Relaxed structures from a DFT study of an N vacancy near the interface of Si3N4 on the polar faces of Al0.25Ga0.75N

They can include metastable forms and reference structures, such as a clean host or a free molecule. Learned potentials proposed many of the starting structures, and made any amorphous part.

A periodic cell (Al20Ga55H21N145Si50, charge -1), relaxed in r2SCAN:
291
Lattice="11.4786 0 0 -0.4415 11.4701 0 -0.3003 -0.2072 23.7841" pbc="T T T"
H 7.257 10.379 0.008
N 10.191 1.203 0.464
N 0.031 6.636 0.515
N 9.169 4.411 0.669
N 6.1 5.029 0.739
N 6.978 1.996 0.774
N 3.832 2.717 0.815
N 0.734 3.517 0.82
N 5.25 8.079 0.849
N 2.128 8.926 0.808
N 10.563 9.69 0.815
N 4.303 11.094 0.772
N 1.638 0.427 0.917
N 8.301 7.377 0.903
N 7.465 10.449 0.993
Ga 8.727 2.505 1.261
N 3.092 5.817 1.284
Ga 1.721 7.121 1.348
Ga 10.127 7.873 1.341
Al 9.247 10.976 1.319
Ga 6.532 0.298 1.445
Al 0.392 1.667 1.356
Ga 5.683 3.2 1.419
Ga 10.938 4.871 1.407
Al 4.852 6.314 1.401
Al 0.836 10.208 1.419
Ga 3.354 0.896 1.455
Ga 2.538 4.006 1.451
Ga 7.843 5.58 1.456
Ga 6.997 8.656 1.529
Ga 3.905 9.349 1.498
N 9.229 10.944 3.225
N 0.348 1.747 3.254
N 8.778 2.527 3.256
N 10.96 4.851 3.303
Al 3.072 5.856 3.332
N 4.898 6.384 3.311
N 1.707 7.151 3.349
N 10.107 7.848 3.286
N 0.867 10.084 3.32
N 6.518 0.227 3.38
N 3.481 0.978 3.391
N 5.641 3.35 3.362
N 2.549 4.041 3.397
N 7.825 5.558 3.369
N 6.965 8.639 3.425
N 3.895 9.334 3.408
Ga 1.677 0.452 3.947
Ga 10.55 9.657 3.941
Ga 10.089 1.248 3.955
Ga 6.979 2.038 3.961
Ga 3.881 2.782 4.046
Ga 0.779 3.506 4
Ga 9.198 4.299 3.976
Al 6.081 5.086 4.002
Ga -0.035 6.607 4.016
Ga 8.333 7.359 3.987
Al 5.238 8.12 4.031
Al 2.143 8.861 4.027
Ga 7.456 10.454 3.984
Ga 4.332 11.162 4.058
N 1.684 0.442 5.907
N 10.057 1.215 5.896
N 6.949 1.996 5.919
N 0.648 3.444 5.906
N 9.223 4.325 5.915
N 6.049 5.102 5.87
N -0.005 6.553 5.939
N 8.351 7.377 5.915
N 5.279 8.261 5.874
N 2.172 8.818 5.906
N 10.539 9.654 5.886
N 7.429 10.498 5.925
N 3.821 2.827 5.966
N 4.344 11.166 5.999
Ga 4.573 6.444 6.448
Al 6.532 0.236 6.537
Ga 8.744 2.515 6.516
Ga 5.607 3.321 6.545
Ga 2.409 4.25 6.538
Al 10.992 4.794 6.525
Ga 7.827 5.584 6.502
Al 1.881 6.912 6.497
Ga 10.147 7.863 6.529
Ga 7.01 8.679 6.515
Al 3.901 9.365 6.524
Ga 3.427 1.018 6.578
Ga 0.35 1.696 6.574
Ga 0.851 10.109 6.556
Ga 9.209 10.917 6.55
N 6.538 0.218 8.444
N 10.992 4.779 8.429
N 7.827 5.558 8.441
N 1.749 7.077 8.402
N 3.933 9.33 8.42
N 3.421 0.997 8.546
N 8.755 2.5 8.463
N 5.624 3.289 8.509
N 4.835 6.322 8.502
N 10.121 7.902 8.477
N 6.962 8.63 8.462
N 0.857 10.182 8.537
N 9.218 10.908 8.505
N 0.411 1.679 8.553
N 2.6 3.971 8.565
Ga 9.198 4.315 9.025
Al 6.098 5.047 9.042
Ga -0.016 6.59 9.017
Ga 8.326 7.359 9.015
Al 5.231 8.08 9.025
Ga 10.083 1.231 9.117
Ga 6.974 2.006 9.09
Al 3.892 2.753 9.119
Ga 0.842 3.501 9.149
Ga 3.04 5.787 9.098
Ga 2.168 8.837 9.102
Ga 7.431 10.409 9.085
Ga 4.308 11.131 9.059
Al 1.721 0.446 9.182
Ga 10.569 9.683 9.186
N 6.136 5 10.95
N 8.352 7.38 10.931
N 5.22 8.092 10.925
N 3.916 2.754 11.033
N 9.195 4.309 10.957
N -0.011 6.638 10.953
N 4.267 11.047 11.012
N 1.703 0.456 11.129
N 10.07 1.291 11.067
N 7.044 1.975 11.071
N 2.971 5.836 11.062
N 2.186 8.801 11.087
N 7.439 10.408 11.05
N 0.809 3.485 11.165
N 10.567 9.752 11.216
Ga 10.967 4.864 11.524
Ga 4.789 6.272 11.546
Ga 6.474 0.16 11.584
Al 8.787 2.576 11.58
Ga 5.684 3.235 11.634
Ga 7.863 5.618 11.578
Ga 10.107 7.896 11.599
Ga 6.989 8.594 11.562
Al 3.934 9.263 11.604
Ga 3.501 0.968 11.707
Al 0.35 1.703 11.673
Al 1.677 7.064 11.674
Ga 2.603 4.054 11.778
Ga 9.137 11.019 11.752
Ga 0.951 10.109 11.864
H 3.875 1.156 13.326
H 0.209 1.491 13.251
N 6.088 -0.037 13.413
N 8.939 2.943 13.392
N 10.79 5.201 13.459
N 8.075 5.77 13.502
N 5.007 6.106 13.456
N 9.994 7.818 13.499
N 6.98 8.28 13.457
N 1.394 7.148 13.555
N 4.058 8.686 13.564
N 5.574 3.146 13.725
N 2.95 4.266 13.663
N 9.011 -0.005 13.812
N 1.581 9.829 13.824
H -0.016 4.534 13.867
Si 9.145 4.563 13.934
H 4.265 9.623 13.948
H 6.543 3.382 13.963
Si 8.396 7.413 14.002
Si 5.489 7.612 14.04
Si -0.214 6.839 14.113
Si 4.555 4.65 14.203
H 0.433 2.644 14.291
Si 2.385 8.339 14.315
Si 5.538 1.313 14.392
H 9.309 10.969 14.357
Si 6.943 11.181 14.483
Si 8.812 1.716 14.565
N 0.545 3.375 15.009
N 7.223 1.379 15.122
Si 2.168 3.886 15.117
Si 0.892 10.597 15.111
N 1.514 0.8 15.379
N 10.665 10.638 15.537
N 9.196 4.319 15.606
N 3.362 2.724 15.713
N 8.465 7.855 15.716
N 4.637 0.438 15.768
N 10.074 1.829 15.776
N 5.687 7.646 15.757
N 6.582 10.171 15.791
N 4.706 4.826 15.943
N -0.383 6.789 15.872
Si 10.606 3.449 16.025
N 2.803 8.04 16.012
Si -0.115 0.803 16.129
Si 3.014 1.163 16.145
H 9.048 5.119 16.206
N 1.947 5.242 16.249
Si 7.032 8.583 16.29
Si 9.806 7.582 16.747
Si 4.369 7.921 16.747
Si 4.535 3.334 16.83
N 1.283 10.023 16.758
Si 5.259 10.855 16.77
H 6.402 2.038 16.895
Si 3.443 5.384 17.047
Si 0.497 5.745 17.001
Si -0.368 10.196 17.155
Si 2.508 9.158 17.45
N 4.245 9.565 17.395
N 11.068 4.202 17.468
N 5.693 2.35 17.569
H 6.81 6.041 17.685
N 2.585 1.342 17.794
N 10.302 8.911 17.798
N -0.153 0.312 17.863
N 9.399 6.432 17.942
N 6.855 0.113 18.028
N 4.052 6.692 17.951
N 7.084 8.759 18.008
N 3.494 3.997 18.053
H 2.015 0.612 18.194
N 0.606 6.736 18.443
H 8.761 2.13 18.464
Si 7.927 5.988 18.641
Si 7.37 10.352 18.732
Si 2.662 2.728 18.786
Si 10.06 3.88 18.904
Si 5.92 1.269 18.996
N 9.634 2.199 18.983
N 8.352 4.423 19.186
Si 10.566 6.506 19.223
N 2.105 8.842 19.191
Si 10.355 0.679 19.277
N 8.974 10.663 19.365
Si 10.109 9.29 19.498
Si 6.498 8.12 19.568
Si 4.273 6.273 19.667
N 4.974 -0.064 19.802
N 1.285 3.023 19.815
Si 1.605 7.261 19.79
N 10.926 4.972 19.935
N 3.792 2.305 19.985
N 5.425 4.9 20.009
N 2.565 5.854 20.132
N 7.495 6.856 20.097
N 4.891 7.917 20.125
N 6.389 2.473 20.219
N 9.901 7.764 20.172
N 6.634 9.749 20.171
Si 7.108 4.036 20.28
N 2.137 0.313 20.364
Si 1.715 10.058 20.435
Si 1.123 4.649 20.464
N -0.031 9.882 20.457
Si 3.77 0.741 20.642
Si 4.886 3.37 20.599
Si 4.778 9.736 20.653
Si 1.121 1.591 20.902
N 10.982 0.931 20.996
H -0.39 10.697 20.971
Si 8.69 7.369 21.317
N 0.705 7.364 21.413
H 0.169 8.232 21.372
N 3.135 9.874 21.53
Si 7.258 10.089 21.769
N 8.361 0.28 22.008
N 7.351 4.309 22.018
N 0.782 4.831 22.186
N 9.54 6.021 22.204
N 8.203 8.742 22.167
N 4.076 0.941 22.318
N 4.5 3.653 22.257
N 5.526 10.146 22.257
H 7.56 0.82 22.359
Si 9.801 1.251 22.378
N 1.665 2.298 22.384
N 10.105 3.035 22.366
H 5.474 6.129 22.375
Si -0.174 6.24 22.487
Si 8.954 4.399 22.684
Si 5.778 4.738 22.777
Si 4.049 10.832 22.811
Si 3.423 2.406 22.882
Si 0.359 3.344 22.883
H 4.994 7.985 23.617
H 1.904 8.726 23.57
H 10.215 9.461 23.575
H 7.948 7.321 23.676

A periodic cell (Al20Ga55H21N145Si50, net moment 1 μB), relaxed in r2SCAN:
291
Lattice="11.4786 0 0 -0.4415 11.4701 0 -0.3003 -0.2072 23.7841" pbc="T T T"
H 7.261 10.36 0.012
N 10.19 1.203 0.47
N 0.027 6.634 0.519
N 9.171 4.409 0.672
N 6.098 5.028 0.741
N 6.981 1.992 0.776
N 3.834 2.714 0.814
N 0.732 3.517 0.821
N 2.128 8.927 0.807
N 10.561 9.687 0.817
N 4.303 11.091 0.772
N 1.635 0.428 0.93
N 8.298 7.375 0.909
N 5.249 8.074 0.856
N 7.464 10.442 0.997
Ga 8.732 2.501 1.251
N 3.088 5.814 1.282
Ga 1.718 7.122 1.335
Ga 10.125 7.87 1.336
Al 9.245 10.975 1.315
Ga 6.532 0.293 1.434
Ga 3.357 0.893 1.445
Al 0.389 1.67 1.356
Ga 5.686 3.197 1.407
Ga 2.536 3.999 1.437
Ga 10.938 4.871 1.402
Al 4.85 6.308 1.397
Al 0.834 10.207 1.415
Ga 7.842 5.576 1.45
Ga 6.995 8.653 1.534
Ga 3.906 9.348 1.494
N 9.227 10.942 3.227
N 0.35 1.754 3.263
N 8.782 2.523 3.252
N 10.962 4.85 3.306
Al 3.061 5.845 3.298
N 4.882 6.37 3.321
N 1.708 7.148 3.35
N 10.105 7.845 3.289
N 0.865 10.082 3.32
N 6.521 0.221 3.374
N 3.485 0.971 3.386
N 5.646 3.342 3.356
N 2.554 4.034 3.391
N 7.822 5.554 3.368
N 6.956 8.631 3.435
N 3.895 9.329 3.409
Ga 1.679 0.452 3.934
Ga 10.09 1.246 3.949
Ga 6.985 2.03 3.946
Ga 10.548 9.655 3.935
Ga 3.891 2.771 4.023
Ga 0.786 3.513 3.99
Ga 9.196 4.294 3.964
Al 6.079 5.076 3.992
Ga -0.035 6.607 4.005
Ga 8.33 7.353 3.982
Al 5.228 8.105 4.025
Al 2.141 8.863 4.012
Ga 7.455 10.448 3.977
Ga 4.337 11.158 4.045
N 1.687 0.449 5.898
N 10.077 1.224 5.895
N 6.963 1.983 5.909
N 0.715 3.499 5.917
N 9.23 4.318 5.907
N 6.053 5.085 5.867
N 0.002 6.551 5.941
N 8.347 7.369 5.912
N 5.231 8.192 5.884
N 2.173 8.823 5.902
N 10.539 9.651 5.882
N 7.423 10.477 5.922
N 3.849 2.803 5.95
N 4.352 11.152 5.99
Al 6.537 0.228 6.535
Ga 8.749 2.509 6.517
Ga 5.633 3.296 6.543
Ga 2.5 4.185 6.535
Al 10.981 4.796 6.529
Ga 7.836 5.576 6.502
Ga 4.619 6.376 6.495
Al 1.803 7.016 6.516
Ga 10.133 7.868 6.534
Ga 6.991 8.659 6.512
Al 3.901 9.369 6.528
Ga 9.209 10.917 6.548
Ga 3.435 0.998 6.575
Ga 0.369 1.719 6.57
Ga 0.839 10.127 6.557
N 6.535 0.218 8.439
N 10.989 4.785 8.425
N 7.823 5.556 8.437
N 1.737 7.085 8.402
N 3.926 9.331 8.418
N 3.419 1.001 8.536
N 0.412 1.69 8.54
N 8.754 2.502 8.458
N 5.625 3.288 8.501
N 2.602 3.991 8.528
N 4.828 6.321 8.496
N 10.114 7.905 8.475
N 6.952 8.628 8.455
N 0.851 10.185 8.529
N 9.214 10.91 8.499
Ga 9.195 4.313 9.03
Al 6.1 5.04 9.05
Ga -0.033 6.594 9.03
Ga 8.318 7.359 9.018
Al 5.226 8.087 9.032
Ga 10.083 1.233 9.116
Ga 6.975 2.003 9.093
Al 3.893 2.755 9.114
Ga 0.838 3.508 9.145
Ga 3.031 5.799 9.11
Ga 2.162 8.851 9.116
Ga 7.428 10.409 9.087
Ga 4.307 11.135 9.067
Al 1.718 0.45 9.178
Ga 10.562 9.688 9.191
N 6.13 4.999 10.949
N 8.346 7.38 10.928
N 5.214 8.089 10.923
N 3.906 2.759 11.018
N 9.193 4.311 10.956
N -0.015 6.639 10.955
N 7.432 10.41 11.049
N 4.263 11.048 11.01
N 1.691 0.453 11.109
N 10.067 1.293 11.061
N 7.039 1.978 11.068
N 2.966 5.838 11.058
N 2.182 8.803 11.087
N 0.812 3.489 11.15
N 10.56 9.752 11.213
Ga 10.965 4.864 11.53
Ga 6.466 0.165 11.589
Al 8.785 2.577 11.582
Ga 5.673 3.23 11.634
Ga 7.86 5.618 11.584
Ga 4.786 6.272 11.557
Ga 10.101 7.898 11.604
Ga 6.985 8.595 11.565
Al 3.93 9.266 11.61
Ga 3.483 0.967 11.718
Al 0.349 1.702 11.665
Al 1.672 7.067 11.681
Ga 2.603 4.053 11.786
Ga 9.132 11.022 11.756
Ga 0.945 10.113 11.869
H 0.217 1.496 13.243
H 3.763 1.129 13.304
N 6.091 -0.006 13.421
N 8.94 2.943 13.391
N 10.791 5.2 13.459
N 8.073 5.77 13.502
N 5.008 6.107 13.459
N 9.992 7.817 13.5
N 6.979 8.282 13.455
N 1.393 7.148 13.555
N 4.057 8.69 13.563
N 5.575 3.14 13.731
N 2.952 4.27 13.663
N 9.018 -0.006 13.807
N 1.576 9.829 13.82
H -0.017 4.534 13.872
Si 9.145 4.564 13.937
H 6.547 3.387 13.952
Si 8.395 7.413 14.006
Si 5.489 7.615 14.044
H 4.261 9.625 13.954
Si -0.215 6.839 14.117
Si 4.555 4.653 14.212
H 0.438 2.647 14.294
Si 2.383 8.341 14.318
Si 5.588 1.333 14.434
H 9.317 10.968 14.355
Si 6.952 11.179 14.484
Si 8.83 1.717 14.567
N 0.548 3.381 15.008
N 7.249 1.38 15.142
Si 2.17 3.892 15.12
Si 0.893 10.6 15.11
N 1.52 0.802 15.379
N 10.667 10.643 15.536
N 9.198 4.318 15.607
N 3.366 2.732 15.714
N 8.464 7.855 15.717
N 4.651 0.454 15.771
N 10.086 1.832 15.775
N 5.687 7.649 15.758
N 6.585 10.173 15.79
N 4.709 4.831 15.947
N -0.383 6.79 15.872
Si 10.612 3.453 16.028
N 2.804 8.042 16.011
Si -0.106 0.805 16.134
Si 3.02 1.171 16.144
H 9.044 5.115 16.21
N 1.948 5.247 16.25
Si 7.034 8.584 16.294
Si 9.805 7.583 16.749
Si 4.369 7.925 16.748
Si 4.538 3.34 16.838
N 1.283 10.022 16.755
Si 5.264 10.858 16.774
H 6.417 2.056 16.915
Si 0.498 5.748 17.003
Si 3.443 5.389 17.051
Si -0.368 10.196 17.154
N 4.244 9.57 17.392
N 11.071 4.205 17.471
Si 2.507 9.162 17.451
N 5.697 2.36 17.578
H 6.809 6.042 17.688
N 2.591 1.345 17.793
N 10.301 8.912 17.798
N -0.15 0.312 17.864
N 9.398 6.432 17.943
N 6.857 0.115 18.031
N 4.051 6.697 17.953
N 7.083 8.761 18.009
N 3.494 4.001 18.058
H 2.025 0.612 18.193
N 0.606 6.739 18.445
H 8.763 2.131 18.466
Si 7.927 5.988 18.644
Si 7.371 10.354 18.735
Si 2.663 2.73 18.787
Si 10.062 3.881 18.907
Si 5.922 1.27 19.002
N 9.637 2.2 18.983
N 8.354 4.423 19.19
Si 10.566 6.508 19.225
N 2.106 8.845 19.192
Si 10.357 0.679 19.276
N 8.976 10.664 19.367
Si 10.11 9.291 19.498
Si 6.498 8.121 19.57
Si 4.273 6.276 19.67
N 4.976 -0.065 19.806
N 1.287 3.024 19.818
Si 1.606 7.264 19.791
N 10.927 4.974 19.938
N 3.793 2.306 19.987
N 5.426 4.902 20.015
N 2.565 5.856 20.135
N 7.495 6.857 20.099
N 4.891 7.919 20.128
N 6.39 2.473 20.226
N 9.9 7.765 20.174
N 6.635 9.75 20.174
Si 7.108 4.036 20.281
N 2.138 0.313 20.364
Si 1.715 10.059 20.435
Si 1.125 4.651 20.464
N -0.03 9.882 20.46
Si 3.771 0.741 20.641
Si 4.887 3.371 20.6
Si 4.779 9.734 20.654
Si 1.122 1.591 20.902
N 10.982 0.932 20.998
H -0.39 10.696 20.975
Si 8.689 7.37 21.317
N 0.705 7.366 21.417
H 0.168 8.234 21.376
N 3.135 9.873 21.533
Si 7.258 10.088 21.771
N 8.362 0.279 22.012
N 7.35 4.311 22.022
N 0.783 4.831 22.189
N 9.539 6.022 22.208
N 8.202 8.74 22.177
H 7.558 0.823 22.347
N 4.075 0.94 22.32
N 4.499 3.655 22.26
N 5.528 10.143 22.262
Si 9.801 1.251 22.371
N 1.664 2.295 22.387
N 10.104 3.035 22.369
H 5.472 6.136 22.382
Si -0.176 6.239 22.482
Si 8.954 4.401 22.682
Si 5.777 4.742 22.772
Si 4.049 10.829 22.807
Si 3.423 2.406 22.877
Si 0.358 3.344 22.88
H 4.997 7.978 23.624
H 1.904 8.728 23.569
H 10.209 9.456 23.576
H 7.944 7.327 23.682

A periodic cell (Al20Ga55H21N145Si50, charge +1), relaxed in r2SCAN:
291
Lattice="11.4786 0 0 -0.4415 11.4701 0 -0.3003 -0.2072 23.7841" pbc="T T T"
H 7.272 10.333 0.015
N 10.192 1.205 0.474
N 0.025 6.635 0.519
N 9.176 4.408 0.672
N 6.1 5.026 0.737
N 6.99 1.987 0.774
N 3.838 2.713 0.81
N 0.735 3.52 0.821
N 2.129 8.93 0.805
N 10.561 9.688 0.816
N 4.305 11.088 0.77
N 1.634 0.432 0.944
N 8.295 7.377 0.912
N 5.249 8.07 0.86
N 7.467 10.432 1.001
Ga 8.741 2.498 1.238
N 3.085 5.815 1.273
Ga 1.716 7.125 1.319
Ga 10.122 7.871 1.326
Al 9.246 10.977 1.31
Ga 6.536 0.287 1.42
Ga 3.363 0.891 1.432
Al 0.389 1.677 1.355
Ga 5.693 3.193 1.388
Ga 2.539 3.995 1.421
Ga 10.941 4.874 1.395
Ga 7.845 5.573 1.439
Al 4.851 6.302 1.385
Al 0.832 10.208 1.409
Ga 6.991 8.649 1.541
Ga 3.907 9.347 1.487
N 8.791 2.521 3.247
N 9.227 10.945 3.229
N 0.358 1.769 3.272
N 5.66 3.331 3.344
N 10.97 4.853 3.306
Al 3.058 5.84 3.264
N 4.877 6.352 3.321
N 10.101 7.848 3.287
N 0.863 10.085 3.319
N 6.526 0.213 3.366
N 3.494 0.964 3.379
N 2.572 4.033 3.388
N 7.827 5.549 3.361
N 1.712 7.146 3.351
N 6.942 8.621 3.449
N 3.895 9.321 3.41
Ga 1.685 0.457 3.917
Ga 10.098 1.249 3.943
Ga 6.998 2.02 3.927
Ga 10.545 9.657 3.926
Ga 3.911 2.76 3.995
Ga 0.806 3.53 3.979
Ga 9.202 4.29 3.951
Al 6.089 5.06 3.972
Ga -0.038 6.613 3.988
Ga 8.328 7.347 3.971
Al 5.212 8.082 4.017
Al 2.138 8.868 3.995
Ga 7.454 10.442 3.969
Ga 4.345 11.151 4.032
N 1.697 0.468 5.888
N 10.107 1.24 5.894
N 6.989 1.961 5.896
N 3.893 2.775 5.931
N 0.811 3.583 5.926
N 9.253 4.311 5.899
N 6.079 5.051 5.853
N -0.014 6.563 5.938
N 8.332 7.36 5.905
N 5.154 8.094 5.893
N 2.163 8.844 5.896
N 10.535 9.656 5.877
N 7.414 10.449 5.919
N 4.364 11.131 5.981
Al 6.545 0.215 6.532
Ga 8.763 2.505 6.515
Ga 5.674 3.26 6.538
Ga 2.617 4.132 6.543
Al 10.985 4.808 6.532
Ga 7.858 5.564 6.5
Ga 4.675 6.268 6.526
Ga 10.1 7.887 6.537
Ga 6.96 8.63 6.507
Al 3.893 9.365 6.532
Ga 9.207 10.924 6.544
Ga 3.451 0.977 6.57
Ga 0.399 1.757 6.565
Al 1.669 7.153 6.552
Ga 0.82 10.164 6.558
N 6.535 0.218 8.432
N 10.989 4.796 8.42
N 7.821 5.556 8.43
N 1.721 7.102 8.405
N 6.938 8.625 8.444
N 3.918 9.333 8.415
N 3.421 1.007 8.526
N 0.418 1.708 8.528
N 8.756 2.505 8.453
N 5.631 3.286 8.491
N 2.611 4.015 8.501
N 4.816 6.315 8.486
N 10.103 7.913 8.472
N 0.845 10.196 8.523
N 9.21 10.917 8.491
Ga 9.194 4.314 9.034
Ga -0.055 6.602 9.047
Ga 8.308 7.361 9.02
Al 5.217 8.092 9.035
Ga 10.086 1.239 9.113
Ga 6.981 1.999 9.097
Al 3.901 2.759 9.113
Ga 0.839 3.522 9.143
Al 6.104 5.033 9.057
Ga 3.021 5.815 9.121
Ga 2.156 8.874 9.135
Ga 7.425 10.41 9.086
Ga 4.31 11.139 9.072
Al 1.717 0.461 9.177
Ga 10.555 9.698 9.199
N 6.126 5.003 10.947
N 8.342 7.383 10.925
N 5.208 8.089 10.919
N 3.902 2.767 11.007
N 9.192 4.315 10.953
N -0.02 6.644 10.959
N 7.429 10.412 11.044
N 4.261 11.051 11.007
N 1.685 0.456 11.097
N 10.067 1.297 11.054
N 7.038 1.982 11.064
N 0.816 3.497 11.137
N 2.962 5.845 11.055
N 2.178 8.81 11.089
N 10.557 9.757 11.211
Ga 10.963 4.867 11.537
Ga 6.464 0.169 11.593
Al 8.785 2.58 11.583
Ga 5.67 3.23 11.639
Ga 7.858 5.622 11.589
Ga 4.784 6.275 11.566
Ga 10.095 7.905 11.611
Ga 6.981 8.598 11.568
Al 3.929 9.271 11.618
Ga 3.474 0.97 11.718
Al 0.349 1.708 11.661
Al 1.667 7.074 11.689
Ga 2.602 4.057 11.794
Ga 9.127 11.028 11.763
Ga 0.941 10.121 11.88
H 0.223 1.504 13.237
H 3.716 1.124 13.295
N 6.092 0.006 13.422
N 8.941 2.946 13.389
N 10.791 5.201 13.459
N 8.073 5.771 13.501
N 5.007 6.11 13.459
N 9.991 7.819 13.5
N 6.978 8.283 13.453
N 1.392 7.152 13.555
N 4.057 8.694 13.561
N 5.576 3.142 13.729
N 2.953 4.275 13.662
N 9.022 -0.005 13.802
N 1.573 9.832 13.816
H 6.549 3.392 13.947
H -0.019 4.535 13.879
Si 9.144 4.566 13.941
Si 8.393 7.416 14.01
Si 5.488 7.619 14.048
H 4.26 9.628 13.958
Si -0.216 6.842 14.121
Si 4.556 4.655 14.216
H 0.441 2.65 14.297
Si 2.381 8.344 14.321
Si 5.605 1.341 14.45
H 9.321 10.97 14.354
Si 6.956 11.18 14.484
Si 8.837 1.721 14.568
N 0.549 3.388 15.006
N 7.259 1.382 15.146
Si 2.171 3.896 15.123
Si 0.893 10.605 15.11
N 1.522 0.807 15.377
N 10.667 10.647 15.533
N 9.199 4.32 15.608
N 3.37 2.737 15.711
N 8.464 7.856 15.716
N 4.657 0.461 15.77
N 10.091 1.835 15.773
N 5.688 7.652 15.759
N 6.587 10.174 15.788
N 4.711 4.835 15.948
N -0.383 6.792 15.872
Si 10.614 3.457 16.03
N 2.805 8.046 16.01
Si -0.103 0.807 16.136
Si 3.021 1.175 16.142
H 9.04 5.114 16.214
N 1.95 5.251 16.249
Si 7.034 8.586 16.296
Si 4.369 7.928 16.75
Si 4.54 3.343 16.84
Si 9.805 7.584 16.75
N 1.282 10.024 16.751
Si 5.267 10.861 16.775
H 6.425 2.065 16.922
Si 0.5 5.75 17.005
Si 3.444 5.392 17.053
Si -0.369 10.197 17.152
N 4.244 9.574 17.389
N 11.074 4.208 17.472
Si 2.508 9.166 17.45
N 5.699 2.364 17.581
H 6.809 6.041 17.689
N 2.593 1.347 17.791
N 10.301 8.914 17.797
N -0.147 0.313 17.863
N 9.399 6.433 17.943
N 6.859 0.116 18.03
N 4.052 6.7 17.953
N 7.084 8.763 18.009
N 3.495 4.004 18.058
H 2.026 0.614 18.189
N 0.607 6.742 18.446
H 8.761 2.135 18.474
Si 7.927 5.989 18.644
Si 7.374 10.355 18.735
Si 2.664 2.732 18.787
Si 10.065 3.882 18.909
Si 5.925 1.27 19.002
N 9.64 2.202 18.984
N 8.357 4.425 19.191
Si 10.566 6.51 19.224
N 2.107 8.847 19.191
Si 10.358 0.68 19.273
N 8.977 10.666 19.367
Si 10.111 9.293 19.498
Si 6.5 8.122 19.569
Si 4.274 6.278 19.67
N 4.979 -0.065 19.807
N 1.287 3.025 19.818
Si 1.607 7.267 19.789
N 10.929 4.977 19.941
N 3.792 2.307 19.989
N 5.428 4.904 20.019
N 2.566 5.858 20.135
N 7.496 6.858 20.1
N 4.893 7.921 20.127
N 6.391 2.473 20.227
N 9.901 7.767 20.176
N 6.638 9.75 20.174
Si 7.11 4.036 20.279
N 2.14 0.314 20.363
Si 1.715 10.06 20.434
Si 1.129 4.654 20.462
N -0.029 9.882 20.461
Si 3.772 0.741 20.639
Si 4.888 3.371 20.597
Si 4.781 9.732 20.652
Si 1.124 1.592 20.899
N 10.985 0.932 20.998
H -0.388 10.697 20.974
Si 8.688 7.372 21.317
N 0.707 7.369 21.419
H 0.169 8.237 21.376
N 3.136 9.871 21.533
Si 7.26 10.087 21.77
N 8.365 0.277 22.016
N 7.352 4.311 22.022
N 0.786 4.833 22.19
N 9.54 6.024 22.21
N 8.201 8.738 22.184
H 7.561 0.824 22.346
N 4.076 0.939 22.32
N 4.501 3.655 22.26
N 5.53 10.14 22.264
Si 9.804 1.251 22.362
N 1.664 2.294 22.389
N 10.106 3.034 22.371
H 5.472 6.141 22.385
Si -0.176 6.24 22.473
Si 8.957 4.402 22.677
Si 5.778 4.745 22.763
Si 4.05 10.826 22.8
Si 3.424 2.406 22.869
Si 0.359 3.345 22.875
H 5.003 7.977 23.628
H 1.905 8.734 23.567
H 10.207 9.459 23.575
H 7.937 7.339 23.685
